Relaxed point defects in Gd12Al12O35 (P1)

Each is one defect in a periodic cell, named by the atoms that it adds and removes. Nearby atoms may have rearranged, and its site needn't be the most stable one. Unless it was free, the lattice is the bulk crystal's, which may come from another functional.

One Gd vacancy (Al24Gd23O70, net moment 6 μB), relaxed in r2SCAN:
117
Lattice="10.4901 -0.003 0.0044 15.7325 9.1299 0.0051 0.0055 -0.1083 12.9559" pbc="T T T"
Al 10.497 4.549 0.009
Al 15.75 4.545 0.011
O 9.016 3.642 0.773
O 14.271 3.639 0.803
Gd 5.205 1.596 0.93
Gd 10.44 1.594 0.91
O 15.362 6.098 1.011
O 20.591 6.087 1.035
O 17.237 7.98 1.035
O 7.483 1.439 1.136
O 22.47 7.985 1.051
O 19.849 8.658 1.096
O 25.102 8.665 1.08
O 12.718 1.43 1.159
Gd 13.082 5.938 1.278
Gd 18.306 5.925 1.268
O 11.645 3.902 1.38
O 16.903 3.921 1.399
Al 15.748 7.562 2.147
Al 7.878 2.99 2.166
Al 13.116 2.988 2.174
Al 20.983 7.557 2.163
O 4.102 2.082 2.928
O 9.362 2.08 2.905
Gd 7.922 0.021 3.097
Gd 2.667 0.055 3.078
O 8.277 4.55 3.227
O 13.478 4.542 3.206
O 16.895 6.446 3.204
O 11.631 6.459 3.21
O 14.262 7.114 3.232
O 19.505 7.131 3.292
O 16.127 9.024 3.295
O 21.364 9.04 3.284
Gd 10.563 4.405 3.361
Gd 15.76 4.423 3.39
O 6.726 2.36 3.535
O 11.976 2.367 3.569
Al 5.245 1.45 4.3
Al 10.494 1.443 4.304
Al 13.11 6.019 4.428
Al 18.361 6.036 4.353
O 3.77 0.536 5.089
O 9.008 0.565 5.074
Gd 15.615 7.655 5.242
Gd 20.994 7.685 5.209
O 10.057 2.972 5.315
O 15.378 2.981 5.324
O 11.894 4.899 5.334
O 14.691 5.548 5.336
O 17.241 4.93 5.422
O 23.244 7.573 5.359
Gd 7.782 2.814 5.527
O 19.889 5.637 5.543
O 17.936 7.484 5.483
Gd 13.086 2.898 5.577
O 6.382 0.842 5.716
O 11.644 0.846 5.715
Al 10.482 4.342 6.369
Al 15.686 4.434 6.414
Al 18.359 9.034 6.469
Al 23.599 8.971 6.519
O 19.884 8.047 7.249
O 14.686 8.286 7.272
Gd 18.367 6.103 7.425
O 2.996 1.452 7.515
O 8.262 1.538 7.493
O 6.473 3.501 7.521
O 11.649 3.46 7.525
O 14.406 3.934 7.603
Gd 10.54 1.325 7.695
Gd 5.296 1.437 7.707
O 9.163 4.168 7.656
O 17.235 8.372 7.869
O 22.385 8.505 7.884
Al 13.142 3.012 8.63
Al 7.896 2.986 8.656
Al 15.68 7.605 8.677
Al 20.966 7.696 8.745
O 19.644 6.525 9.326
Gd 15.627 4.606 9.544
O 14.398 6.629 9.499
O 4.802 0.015 9.676
O 10.137 -0.012 9.676
O 6.73 1.856 9.682
O 11.957 1.886 9.678
Gd 10.51 4.52 9.659
O 9.347 2.54 9.765
O 14.595 2.536 9.794
O 12.772 4.402 9.833
O 17.969 4.436 9.779
Gd 23.577 8.906 9.839
O 16.955 6.875 9.937
Gd 18.264 8.979 9.878
O 22.122 6.875 9.958
Al 13.144 5.992 10.739
Al 5.248 1.437 10.815
Al 10.492 1.434 10.808
Al 18.39 5.975 10.779
O 9.36 5.074 11.569
O 14.608 5.063 11.594
Gd 7.908 3.049 11.725
Gd 13.187 3.061 11.743
O 18.782 7.552 11.745
O 1.143 0.3 11.841
O 6.386 0.295 11.833
O 13.484 7.552 11.783
O 3.765 1.006 11.932
O 9.011 1.002 11.902
O 10.888 2.905 11.922
O 5.649 2.879 11.967
Gd 15.77 7.345 12
Gd 21.064 7.361 12.063
O 11.971 5.369 12.179
O 17.236 5.362 12.184
Al 23.61 9.003 12.949
Al 18.37 8.994 12.95
